Relaxed structures from a DFT study of these cases:
- an O vacancy with 2 N in place of 2 O beside it near the interface of amorphous SiO2 on amorphous InGaZnO4 (model 2)
- an O vacancy near the interface of amorphous SiO2 on amorphous InGaZnO4 (model 2)

They can include metastable forms and reference structures, such as a clean host or a free molecule. Learned potentials proposed many of the starting structures, and made any amorphous part.

A periodic cell (Ga20In20O150Si35Zn20), relaxed in r2SCAN:
245
Lattice="11 0 0 0 11 0 0 0 26.7144" pbc="T T T"
O 6.997 1.404 0.127
In 8.401 5.752 0.09
In 0.029 8.975 0.067
Zn 9.048 1.093 0.23
O 3.554 9.025 0.157
O 7.27 3.902 0.525
Zn 10.721 3.475 0.631
O 6.71 6.874 0.736
O 6.822 9.448 0.916
Zn 5.91 0.136 0.975
O 9.777 10.479 0.975
Ga 2.569 10.48 1.12
Zn 2.714 7.52 1.251
O 9.774 7.735 1.298
Zn 2.361 2.508 1.714
O 3.996 6.185 1.699
O 4.257 0.008 1.819
O 9.549 2.334 1.788
O 1.479 9.13 1.832
O 1.016 4.02 2.042
O 9.079 5.266 2.093
O 1.641 0.804 2.179
In 8.528 9.156 2.248
Zn 10.747 6.46 2.343
Zn 10.585 0.673 2.459
In 7.915 3.383 2.573
In 5.758 6.588 2.604
O 3.565 3.268 2.935
O 1.531 6.769 2.928
In 2.882 5.185 3.204
O 6.636 1.94 3.377
O 7.506 7.568 3.445
Ga 4.598 10.213 3.484
O 8.979 10.773 3.488
Ga 1.669 8.512 3.647
O 6.788 4.998 3.673
O 3.575 8.704 3.723
In 0.114 3.516 3.839
Ga 8.527 5.916 3.842
O 6.399 10.138 3.784
Zn 4.835 2.331 4
Zn 1.937 0.741 4.262
O 0.182 1.544 4.314
Ga 7.439 0.594 4.378
O 9.172 3.966 4.391
O 4.478 6.197 4.425
O 10.137 6.599 4.412
O 3.883 0.567 4.521
O 0.936 9.928 4.638
O 1.611 4.563 5.095
Zn 6.922 8.596 5.108
Zn 10.064 10.872 5.179
Ga 5.756 5.07 5.357
O 1.847 7.691 5.531
Ga 3.775 7.657 5.468
O 4.595 3.572 5.557
O 8.644 1.205 5.673
O 8.55 9.315 5.875
O 5.103 8.946 5.969
In 0.31 6.231 6.12
Ga 2.826 3.543 6.157
O 6.678 6.622 6.173
O 6.196 0.877 6.407
O 2.433 1.723 6.361
In 9.083 3.167 6.37
O 7.027 4.111 6.472
Ga 1.139 9.378 6.47
In 4.319 0.012 6.551
O 4.033 6.625 7.043
O 0.021 10.862 6.982
O 9.561 5.243 7.123
O 0.006 3.025 7.268
O 2.756 9.75 7.253
Zn 7.936 0.4 7.372
Ga 0.878 1.425 7.375
Zn 6.211 2.578 7.38
Ga 7.723 5.648 7.395
O 10.933 8.177 7.412
Ga 9.084 8.635 7.445
Zn 5.605 7.707 7.534
O 3.061 4.026 7.921
O 8.249 2.272 8.119
O 1.167 5.958 8.173
O 8.166 7.295 8.35
Ga 3.091 5.874 8.401
O 4.253 0.643 8.633
Zn 10.966 4.426 8.64
O 8.5 10 8.588
Zn 3.196 2.342 8.844
O 1.511 1.414 9.125
O 5.467 8.792 9.054
O 7.27 5.004 9.217
Ga 0.789 7.683 9.184
In 3.499 9.62 9.215
O 5.994 2.797 9.338
O 2.683 7.593 9.561
Zn 10.145 10.38 9.614
Ga 8.065 3.183 9.701
O 4.337 5.75 9.822
Ga 8.78 6.176 9.82
O 0.88 9.53 9.827
O 9.571 4.43 10.108
O 9.828 1.221 10.218
Ga 5.445 4.353 10.218
O 10.383 7.116 10.174
In 7.179 9.007 10.217
In 5.132 1.126 10.531
Ga 0.467 1.91 10.543
O 3.902 2.956 10.667
O 0.959 3.706 10.812
O 6.647 10.879 10.997
O 7.917 7.142 11.136
O 3.667 10.539 11.142
Ga 3.768 7.032 11.198
O 9.072 9.615 11.231
O 7.738 2.528 11.401
Ga 2.601 3.842 11.619
In 1.619 10.073 11.728
In 8.473 0.592 11.773
Zn 10.503 4.618 11.925
O 5.823 4.75 12.007
O 5.308 7.917 11.981
O 0.926 1.055 12.098
O 3.082 5.554 12.24
In 9.805 7.902 12.215
O 2.682 8.188 12.303
O 10.918 6.253 12.782
In 6.797 6.498 12.757
Zn 7.084 3.438 12.912
In 4.291 9.529 13.055
O 0.252 9.166 13.203
O 2.688 3.204 13.32
Zn 1.678 6.684 13.307
O 8.284 4.894 13.504
O 10.408 3.435 13.627
O 5.439 0.081 13.733
O 8.837 0.654 13.756
O 8.274 7.676 13.771
O 2.411 10.476 13.81
In 1.013 2.046 13.928
O 5.589 2.786 13.93
In 4.245 4.5 13.874
O 5.455 6.168 14.388
Si 1.072 9.834 14.446
Si 9.286 4.165 14.579
Si 5.387 1.349 14.715
O 0.13 0.088 14.956
Si 9.465 0.012 15.059
O 2.333 6.389 15.105
O 8.27 3.131 15.332
Si 8.19 8.148 15.314
O 3.934 1.473 15.428
O 4.051 8.29 15.361
O 9.025 9.508 15.409
Si 5.313 7.261 15.596
O 6.588 8.239 15.639
O 1.398 8.831 15.652
O 1.532 2.617 15.781
O 9.95 5.021 15.799
O 6.522 1.277 15.891
Si 2.561 7.732 15.935
O 3.89 4.029 16.113
Si 3.045 2.545 16.227
O 9.116 0.877 16.368
Si 7.912 1.942 16.375
O 8.77 7.19 16.46
O 5.067 6.338 16.897
Si 9.413 5.857 17.087
Si 4.617 4.852 17.363
O 2.705 7.684 17.54
O 3.085 2.158 17.777
O 5.904 4.035 17.823
O 7.886 2.456 17.907
O 8.292 5.065 17.935
O 10.551 6.268 18.158
O 0.707 0.889 18.445
Si 7.37 3.865 18.483
O 3.615 4.945 18.607
Si 1.95 1.891 18.87
Si 2.643 8.025 19.115
O 1.305 3.288 19.341
O 9.823 9.879 19.273
O 3.031 9.564 19.427
Si 10.836 0.128 19.592
Si 10.895 6.662 19.697
O 1.178 7.633 19.658
O 2.828 1.179 20.038
O 3.682 7.138 19.973
O 7.323 3.841 20.096
Si 3.813 5.543 20.111
O 9.933 1.21 20.418
O 9.743 7.531 20.448
Si 2.553 10.663 20.525
O 0.156 5.301 20.554
Si 9.298 9.072 20.625
O 0.956 10.524 20.614
Si 1.256 4.12 20.722
O 5.271 5.295 20.699
O 2.683 4.837 21.022
O 7.71 9.106 20.998
Si 6.475 4.449 21.341
Si 9.404 0.649 21.854
O 0.994 3.008 21.872
O 9.837 10.041 21.869
O 7.782 0.583 21.978
O 3.201 10.496 21.97
O 5.819 3.265 22.227
O 7.374 5.422 22.239
Si 7.258 10.046 22.272
O 5.667 9.896 22.358
O 10.064 1.572 22.998
Si 4.394 10.617 23.028
Si 0.49 2.316 23.233
O 4.853 1.116 23.398
O 9.646 4.971 23.436
O 8.8 7.38 23.364
Si 8.268 5.845 23.517
Si 5.297 2.644 23.604
O 7.87 9.725 23.748
O 1.416 1.234 24.039
O 3.952 3.379 24.194
O 0.504 3.486 24.333
O 0.956 6.011 24.305
Si 8.887 8.63 24.392
O 3.881 9.906 24.377
Si 10.794 4.903 24.546
O 6.468 2.813 24.73
O 3.247 7.333 24.811
O 10.338 9.104 24.842
O 7.558 5.6 24.919
Si 2.086 6.364 25.407
O 5.606 8.329 25.446
Si 4.02 8.652 25.374
Si 1.237 1.248 25.669
Si 3.482 3.515 25.732
O 8.18 8.143 25.804
O 2.774 4.951 25.942
O 10.251 4.917 26.095
O 10.813 1.793 26.217
O 2.405 2.348 26.276
O 1.577 10.788 26.27
Si 6.391 2.873 26.354
Si 6.752 8.225 26.55
O 1.342 7.137 26.615
O 4.788 3.153 26.666
